Relaxed structures: amorphous Ta50Ge28La11Si11 oxide

A learned potential made each cell by melting and quenching, and DFT then relaxed it at 0 K.

A cell of the glass, with its volume free (Ge9La4O70Si3Ta16), relaxed in r2SCAN+rVV10:
102
Lattice="11.3257 0 0 0 11.3257 0 0 0 11.3257" pbc="T T T"
O 7.836 2.745 0.033
O 0.557 3.636 0.243
O 3.951 10.67 0.238
O 2.396 1.436 0.307
Ta 9.703 3.153 0.305
O 2.203 5.938 0.346
O 6.609 0.252 0.65
O 9.902 4.905 1.032
Ta 0.418 5.605 0.996
Ta 8.108 10.271 0.963
Ta 2.008 10.929 0.966
O 9.929 9.593 1.337
La 4.717 1.703 1.406
O 10.039 1.743 1.41
O 11.085 7.406 1.483
O 7.023 9.074 1.848
O 2.438 9.243 1.931
O 0.539 0.069 1.971
O 4.958 7.838 2.432
Ge 10.295 0.461 2.634
O 8.555 11.25 2.633
O 3.035 0.633 2.727
O 4.832 3.603 2.66
O 0.954 5.369 2.807
Ge 10.462 8.487 2.824
Ta 3.532 8.759 3.367
Ta 6.545 8.134 3.476
O 5.918 1.382 3.556
O 8.847 8.457 3.627
O 4.824 10.303 3.612
O 7.198 6.427 3.816
O 10.637 10.171 3.759
O 10.523 1.605 3.964
O 2.771 7.108 4.147
O 0.104 7.622 4.08
Ta 5.323 3.297 4.392
O 7.159 3.939 4.429
Ta 3.224 0.288 4.568
Ta 1.065 6.069 4.604
O 2.507 9.867 4.635
O 7.045 9.633 4.679
O 9.411 5.233 4.8
Ta 6.209 0.128 4.91
Si 7.799 5.342 4.883
O 5.111 7.913 4.886
O 3.702 2.314 4.959
O 0.519 4.127 5.032
Ta 9.064 10.023 4.979
O 4.88 4.931 5.258
Ge 11.233 1.079 5.44
O 8.045 0.252 5.541
O 1.648 0.916 5.53
Ta 4.06 6.601 5.846
O 2.483 5.435 5.874
O 4.643 11.292 5.918
O 6.19 2.023 6.025
Ta 10.346 4.279 6.208
O 10.418 11.069 6.188
O 9.237 8.743 6.304
O 7.545 5.869 6.43
O 0.023 6.148 6.393
O 8.73 3.269 6.531
O 11.114 2.363 6.66
La 2.294 3.139 6.761
O 3.03 7.921 6.793
Ge 7.271 2.673 7.222
O 5.093 6.483 7.46
Ge 6.599 5.748 7.917
Si 9.19 8.744 7.918
O 4.091 2.979 7.997
O 10.564 4.56 8.106
O 6.543 3.99 8.245
O 7.604 8.809 8.315
Ge 2.588 8.372 8.387
O 7.799 1.563 8.497
Ta 0.111 6.22 8.466
O 9.792 7.35 8.501
O 0.876 8.122 8.5
La 10.467 0.877 8.601
O 1.934 5.514 8.727
O 9.996 9.911 8.669
O 3.295 9.979 8.656
O 1.269 2.017 9.035
O 7.271 6.478 9.368
O 5.84 11.285 9.446
Ge 4.652 3.563 9.496
Si 7.244 8.075 9.737
O 4.765 5.314 9.83
O 3.279 7.623 9.83
O 10.064 2.637 9.925
Ta 4.644 10.023 9.98
Ge 3.061 5.836 10.127
O 5.765 8.538 10.214
Ta 7.202 1.238 10.341
O 11.251 6.262 10.387
O 5.488 2.368 10.471
O 3.089 3.742 10.497
Ge 1.687 2.668 10.58
La 10.783 8.634 10.62
O 8.709 0.063 10.657
O 1.111 10.298 10.829
O 8.269 8.65 10.866

A cell of the glass, with its volume free (Ge9La3O68Si4Ta15), relaxed in r2SCAN+rVV10:
99
Lattice="11.2613 0 0 0 11.2613 0 0 0 11.2613" pbc="T T T"
O 7.417 10.798 0.069
La 9.128 4.141 0.239
Ta 5.808 0.518 0.315
Ta 3.449 3.101 0.35
O 0.966 10.774 0.292
Ge 0.443 1.194 0.377
O 11.169 5.188 0.444
O 5.214 7.037 0.42
O 6.943 5.398 0.657
Ge 0.348 9.249 0.872
O 4.638 10.625 1.057
O 4.547 4.473 1.171
Si 5.491 5.74 1.413
O 2.229 6.607 1.428
O 7.711 8.13 1.444
O 10.008 9.691 1.37
O 6.655 1.713 1.594
O 0.174 1.944 1.947
O 3.094 2.508 2.07
O 1.414 8.907 2.217
O 8.96 4.646 2.364
Ge 9.028 8.728 2.432
Si 2.155 7.562 2.743
O 5.622 6.299 2.919
O 9.988 7.344 2.89
Si 6.564 1.719 3.211
O 3.629 7.975 3.267
Si 0.49 1.791 3.532
Ge 9.481 5.769 3.52
O 5.465 2.872 3.597
O 6.121 0.189 3.652
O 8.55 9.785 3.693
O 1.181 0.39 3.847
O 7.911 2.102 3.94
Ta 3.631 3.019 3.925
O 3.027 4.887 3.956
O 1.359 6.929 4.043
O 1.473 2.992 4.074
O 10.909 5.076 4.28
O 10.426 1.877 4.445
O 3.575 1.179 4.469
Ta 5.003 7.366 4.484
Ge 7.141 10.35 4.566
O 6.178 8.844 4.754
O 8.405 6.145 4.861
Ta 1.357 4.865 4.967
O 1.538 9.546 5.074
Ta 2.393 11.26 5.331
O 5.574 5.786 5.419
Ta 8.949 1.81 5.573
O 7.969 0.116 5.742
Ta 0.963 7.947 5.777
O 3.622 3.396 5.893
O 3.779 7.6 5.956
O 8.453 3.58 6.112
O 10.483 8.055 6.169
O 3.851 10.306 6.169
O 0.623 3.828 6.418
Ge 8.503 5.303 6.39
O 1.707 6.135 6.443
O 1.8 0.939 6.821
Ge 5.698 5.329 7.092
O 5.141 1.113 7.152
O 9.909 1.537 7.181
Ge 4.425 2.695 7.284
O 9.925 5.652 7.337
O 5.871 3.645 7.504
O 7.291 5.957 7.5
O 1.453 8.326 7.627
O 6.592 10.038 7.709
Ta 4.79 10.635 7.801
Ta 3.146 7.305 7.868
O 4.333 5.811 8.048
Ta 11.172 4.265 8.118
O 4.271 8.71 8.375
O 3.334 2.564 8.621
La 10.396 7.714 8.639
Ta 1.909 1.212 8.775
O 0.904 2.923 8.88
O 3.118 11.006 8.925
Ge 9.92 1.556 9.004
O 9.637 3.413 8.983
O 0.152 0.49 9.07
O 8.323 0.79 9.134
O 0.534 5.737 9.151
O 9.073 9.342 9.367
Ta 7.543 10.344 9.421
O 5.496 11 9.739
O 2.718 7.135 9.762
O 6.524 8.544 10.05
O 8.784 6.51 10.33
O 2.474 4.521 10.801
La 4.108 8.899 10.777
O 1.988 1.769 10.905
O 10.224 1.812 10.894
O 4.85 2.105 10.892
O 0.439 7.964 10.935
Ta 1.371 6.047 11.025
Ta 7.283 7.218 11.142

A cell of the glass, with its volume free (Ge8La4O68Si3Ta16), relaxed in r2SCAN+rVV10:
99
Lattice="11.3046 0 0 0 11.3046 0 0 0 11.3046" pbc="T T T"
Ta 4.617 1.289 0.114
O 9.993 9.311 0.088
O 6.424 1.963 0.417
Ge 10.816 7.81 0.522
La 2.146 4.093 0.716
O 9.544 6.599 0.8
O 0.524 2.004 0.907
O 1.124 10.591 0.924
O 7.764 4.455 1.029
O 6.359 6.888 0.967
O 5.065 10.983 1.205
O 9.325 1.979 1.261
O 3.896 5.927 1.26
Ge 6.681 10.429 1.414
O 3.469 1.816 1.589
Ta 7.645 2.715 1.685
O 0.305 8.1 2.044
O 3.059 8.459 2.027
O 6.969 8.995 2.296
Ta 1.7 9.686 2.42
O 7.384 0.369 2.46
O 0.007 4.057 2.483
Si 6.6 7.423 2.511
Ta 10.696 2.341 2.659
Ge 3.67 6.962 2.655
O 6.36 2.632 3.1
O 1.052 1.435 3.238
O 2.797 3.558 3.202
O 7.739 6.588 3.203
O 2.961 10.937 3.152
O 8.886 3.229 3.34
O 2.329 6.157 3.435
La 9.925 6.628 3.44
O 5.197 7.349 3.391
Ta 2.892 1.529 3.481
O 9.899 0.481 3.551
O 9.314 8.897 3.829
O 0.746 9.826 4.046
Ta 6.478 0.931 4.111
Si 2.636 4.769 4.28
O 4.678 1.385 4.504
Ta 10.277 10.259 4.496
O 10.693 2.523 4.926
O 6.278 10.44 4.874
O 4.017 4.944 5.036
O 1.293 4.467 5.189
Ta 8.749 3.596 5.25
O 11.207 7.338 5.337
O 7.481 1.81 5.384
O 2.401 1.976 5.415
O 7.235 4.545 5.391
O 10.003 5.059 5.488
La 5.27 3.46 6.017
Ta 0.798 2.597 6.133
Ta 0.342 5.918 6.339
Ta 6.019 9.222 6.325
O 2.198 6.48 6.363
O 7.32 8.093 6.363
O 10.317 10.391 6.398
O 4.307 8.444 6.866
O 8.974 3.138 7.128
O 0.283 1.263 7.3
Ge 3.443 6.973 7.426
O 0.563 3.946 7.579
O 3.753 3.35 7.83
O 4.678 5.86 7.848
O 1.904 10.464 7.817
O 6.088 10.331 7.876
Ta 0.119 10.697 7.955
O 0.081 6.428 8.163
O 6.396 3.664 8.418
O 2.371 7.765 8.674
O 11.181 8.909 8.695
Ta 8.302 3.153 8.821
O 8.524 10.201 8.867
Si 0.765 7.602 9.041
O 7.729 1.402 9.126
Ta 4.65 4.261 9.128
La 3.797 9.845 9.167
Ge 0.308 3.567 9.335
Ge 7.002 11.146 9.253
O 10.048 2.817 9.538
O 8.465 4.887 9.713
O 11.153 0.094 9.755
O 1.528 2.345 9.783
O 5.376 0.286 9.854
O 8.057 7.621 10.097
O 3.48 5.465 10.181
O 6.013 5.536 10.327
Ge 8.674 9.214 10.288
O 0.61 4.751 10.53
O 4.558 8.181 10.487
O 2.975 0.329 10.636
O 4.237 2.987 10.583
O 0.748 7.44 10.657
Ta 1.116 0.816 10.917
Ge 4.702 6.555 11.049
Ta 7.843 5.962 11.096
O 7.393 10.302 11.061

A cell of the glass, with its volume free (Ge9La3O68Si4Ta15), relaxed in r2SCAN+rVV10:
99
Lattice="11.3198 0 0 0 11.3198 0 0 0 11.3198" pbc="T T T"
Ta 10.014 7.506 0.254
O 8.201 10.79 0.519
O 2.786 11.225 0.812
O 7.256 8.16 0.9
O 5.188 0.197 0.971
Ta 6.532 9.94 0.963
O 1.472 3.762 1.086
O 3.885 5.915 1.078
Ta 9.4 2.041 1.221
Ge 5.455 5.06 1.174
O 2.554 8.255 1.282
O 10.172 8.973 1.586
Ge 11.191 10.346 1.651
O 5.573 3.444 1.799
O 10.254 3.575 1.788
O 9.378 6.506 1.838
O 10.48 0.634 1.873
Si 3.858 0.343 2.003
Ge 7.756 7.015 2.152
Ge 2.963 6.954 2.295
O 6.474 5.885 2.364
O 3.556 1.839 2.486
O 8.233 1.833 2.747
Ta 0.531 4.359 2.686
O 1.567 5.927 2.753
O 6.508 10 2.762
O 0.824 10.16 3.109
O 3.964 10.624 3.249
Ta 4.824 2.953 3.51
O 4.248 4.783 3.578
O 5.769 1.153 3.678
O 3.879 7.422 3.725
O 7.815 7.859 3.693
O 1.316 3.093 3.775
O 10.601 4.971 4.031
Ta 7.573 1.831 4.476
Ta 5.457 10.678 4.489
O 6.433 3.305 4.64
O 1.939 0.678 4.71
Ge 4.296 6.055 4.773
Si 2.116 2.24 4.96
Ta 0.71 10.514 4.992
O 3.639 2.694 5.061
O 7.32 0.101 5.271
Ta 7.277 7.536 5.418
O 6.065 9.017 5.383
O 10.604 9.238 5.365
O 9.03 2.416 5.538
Si 10.302 5.513 5.507
O 5.913 6.264 5.463
O 8.878 6.316 5.621
O 10.901 0.577 5.716
O 3.174 5.729 5.993
O 0.028 6.681 6.01
O 4.801 11.17 6.123
O 1.24 2.674 6.281
O 1.856 9.705 6.27
Ta 10.679 2.307 6.51
O 10.567 4.285 6.549
Ta 10.132 8.042 6.824
O 8.239 8.585 6.812
La 6.664 10.705 7.515
La 1.791 5.316 7.56
Ge 1.527 9.387 8.008
O 9.809 6.589 8.122
O 11.038 9.035 8.061
O 7.557 1.385 8.279
O 10.483 1.92 8.319
O 1.922 7.683 8.259
O 6.995 6.091 8.44
O 0.994 11.12 8.396
O 2.876 3.143 8.614
O 5.762 3.539 8.739
O 8.761 3.981 8.942
Ge 8.625 5.748 9.044
O 4.105 5.967 9.054
Ge 4.398 2.593 9.261
Ge 5.651 5.268 9.26
O 4.623 0.818 9.452
Ta 8.707 2.196 9.457
O 2.812 9.787 9.472
O 9.442 0.035 9.578
O 7.084 10.029 9.714
Ta 0.109 0.507 9.863
O 1.526 5.027 9.916
O 1.508 1.686 10.343
O 9.414 8.847 10.316
Si 8.562 10.197 10.315
La 2.693 7.305 10.471
Ta 3.879 10.784 10.64
Ta 2.124 3.457 10.674
O 8.955 6.133 10.682
O 10.354 1.999 10.791
O 3.988 3.197 10.937
O 6.208 5.272 10.939
O 4.935 9.322 11.125
O 7.955 2.265 11.212
O 0.387 7.131 11.176
O 0.355 10.585 11.239

A cell of the glass, with its volume free (Ge9La4O70Si3Ta16), relaxed in r2SCAN+rVV10:
102
Lattice="11.5272 0 0 0 11.5272 0 0 0 11.5272" pbc="T T T"
Ta 10.703 4.613 0.011
O 5.248 8.996 0.094
O 3.084 10.757 0.064
O 9.063 3.801 0.342
O 7.777 1.649 0.375
O 7.605 7.093 0.426
Ta 9.678 1.88 0.509
O 11.333 9.39 0.631
O 9.782 11.43 0.65
O 11.382 3.062 0.825
Ta 3.34 1.025 0.924
Ta 6.943 9.246 0.903
O 5.08 1.726 0.957
O 10.775 6.148 1.087
La 1.302 7.757 1.445
O 8.987 9.051 1.396
O 2.144 5.615 1.497
Ge 6.615 1.181 1.556
O 6.626 10.949 1.641
O 2.379 2.141 1.96
O 0.384 0.062 2.121
Ta 10.552 10.357 2.373
O 3.798 11.31 2.424
O 9.668 1.923 2.506
La 8.908 6.801 2.546
O 3.968 7.132 2.485
O 6.664 8.198 2.595
Si 3.067 5.753 2.78
O 6.868 2.003 3.108
O 8.613 4.606 3.24
O 11.213 8.651 3.168
O 4.021 4.569 3.342
O 8.9 10.599 3.366
La 0.66 1.904 3.474
Ge 5.226 7.788 3.522
Ta 8.881 2.927 3.946
O 2.12 9.465 3.887
O 2.068 6.243 4.003
Ta 3.461 10.848 4.195
O 5.815 6.367 4.436
O 11.072 10.928 4.399
O 2.31 0.694 4.587
O 4.686 9.031 4.585
O 5.426 11.434 4.56
O 10.463 3.049 4.79
O 8.267 1.041 4.939
O 4.709 2.464 4.929
O 10.845 6.116 4.927
Ta 6.292 1.464 4.983
Ge 3.83 3.95 4.974
Ta 0.582 9.31 5.019
O 8.317 7.147 5.095
O 2.098 3.965 5.276
Ta 9.143 10.85 5.267
O 7.461 3.266 5.538
Ta 1.206 5.768 5.688
O 10.186 8.941 5.693
Ge 6.816 6.571 5.824
Ge 9.907 7.222 5.921
O 0.975 7.691 5.947
O 7.717 9.928 5.954
O 4.692 4.698 6.346
O 3.486 10.724 6.285
O 0.957 10.333 6.534
La 5.598 10.04 6.735
O 9.911 0.209 6.818
O 6.249 0.902 6.877
O 5.967 7.641 6.941
Si 7.701 3.866 7.032
O 0.164 4.757 7.023
O 7.421 5.443 6.974
O 2.477 6.011 7.146
O 9.226 3.658 7.613
O 9.901 6.71 7.603
Ta 2.155 11.388 7.595
O 3.207 1.463 7.73
Ge 3.812 5.122 7.829
O 6.712 3.261 8.15
O 0.585 0.831 8.261
Ta 10.4 4.994 8.312
Ge 6.721 1.541 8.484
Ta 10.241 0.652 8.633
Si 5.727 7.438 8.584
O 8.227 0.829 8.847
O 4.795 6.167 8.823
O 4.979 8.836 8.947
O 3.567 3.866 8.998
O 2.775 10.347 8.972
Ge 3.753 2.151 9.243
O 7.194 7.307 9.184
O 5.331 1.322 9.514
O 10.381 10.549 9.474
O 0.034 4.651 9.792
O 9.212 5.422 9.967
O 10.25 1.841 10.189
O 9.756 7.956 10.283
Ge 8.358 6.893 10.398
Ta 3.68 9.383 10.502
O 2.91 1.765 10.694
O 7.821 9.804 10.824
O 2.547 8.076 10.947
Ta 9.761 9.672 11.072

A cell of the glass, with its volume free (Ge9La3O68Si4Ta15), relaxed in r2SCAN+rVV10:
99
Lattice="11.3049 0 0 0 11.3049 0 0 0 11.3049" pbc="T T T"
O 4.246 9.77 0.049
O 5.781 4.755 0.149
Ta 1.726 4.349 0.231
O 3.164 6.2 0.283
O 6.907 10.717 0.325
O 0.422 10.864 0.64
O 9.064 9.293 0.716
O 5.787 7.518 0.756
Ge 4.422 0.03 0.88
Ge 4.852 6.051 0.868
Ta 1.925 9.532 1.084
O 9.026 4.59 1.199
Ge 10.069 5.919 1.24
O 0.481 5.56 1.419
O 4.812 2.835 1.504
O 2.77 11.243 1.456
O 10.531 1.806 1.74
O 0.37 8.593 1.915
O 2.421 4.153 2.035
Ge 7.082 11.142 1.978
La 7.336 3.523 2.156
O 2.873 8.435 2.236
Ta 9.87 8.967 2.313
O 5.385 0.137 2.352
O 8.048 1.198 2.446
O 4.556 5.651 2.571
O 9.659 6.981 2.674
O 10.278 10.672 2.922
O 7.664 9.774 2.957
Ta 3.824 3.332 3.071
La 2.027 6.492 3.091
Ta 9.961 1.2 3.419
O 7.067 5.53 3.627
O 2.949 1.828 3.756
O 5.545 3.474 3.913
O 9.194 2.852 4.115
O 0.356 1.347 4.254
Ta 5.45 5.466 4.428
O 9.372 8.77 4.439
O 3.37 4.718 4.472
Si 1.87 1.128 4.747
O 0.358 7.094 4.736
Ge 8.162 10.079 4.661
O 2.233 10.85 4.839
O 8.891 0.289 4.938
O 5.065 7.341 4.863
O 9.801 5.086 5.038
Ta 9.771 6.941 5.091
Si 9.162 3.67 5.507
O 6.878 9.676 5.713
O 7.622 3.847 5.929
O 8.022 6.894 6.021
O 2.164 8.423 5.951
Ge 5.495 8.632 5.969
Si 2.673 9.953 6.126
O 2.006 1.861 6.189
O 4.287 9.843 6.244
O 5.234 4.751 6.303
O 1.209 5.245 6.297
O 10.022 3.077 6.742
Ta 1.137 7.016 6.747
O 10.474 7.338 6.869
La 2.977 4.08 7.107
O 5.965 7.782 7.423
O 2.027 10.681 7.418
Ta 6.565 3.952 7.543
Si 7.364 6.986 7.5
O 2.756 6.481 7.906
Ta 1.701 1.182 8.103
O 7.09 5.554 8.246
O 7.691 2.675 8.287
O 0.924 3.087 8.257
Ge 10.548 3.605 8.353
O 8.454 7.522 8.515
O 3.271 1.795 8.585
O 10.243 5.304 8.657
O 0.76 7.632 8.663
O 5.174 3.522 8.823
O 7.902 0.141 9.035
Ta 10.177 7.255 9.185
O 0.638 0.692 9.58
O 9.867 9.171 9.577
Ge 8.225 1.763 9.729
O 9.876 2.559 9.667
O 4.301 7.636 9.686
Ta 2.471 7.06 9.767
O 6.832 8.957 9.865
O 1.339 5.521 10.072
Ta 8.331 10.072 10.296
Ta 5.092 2.989 10.73
O 3.299 3.674 10.725
Ge 5.367 8.578 10.712
O 1.881 8.588 10.752
O 4.64 1.151 10.873
O 7.052 2.478 10.885
O 9.223 0.568 10.99
O 10.033 6.842 11.016
Ta 11.043 1.118 11.262
O 0.732 2.842 11.281
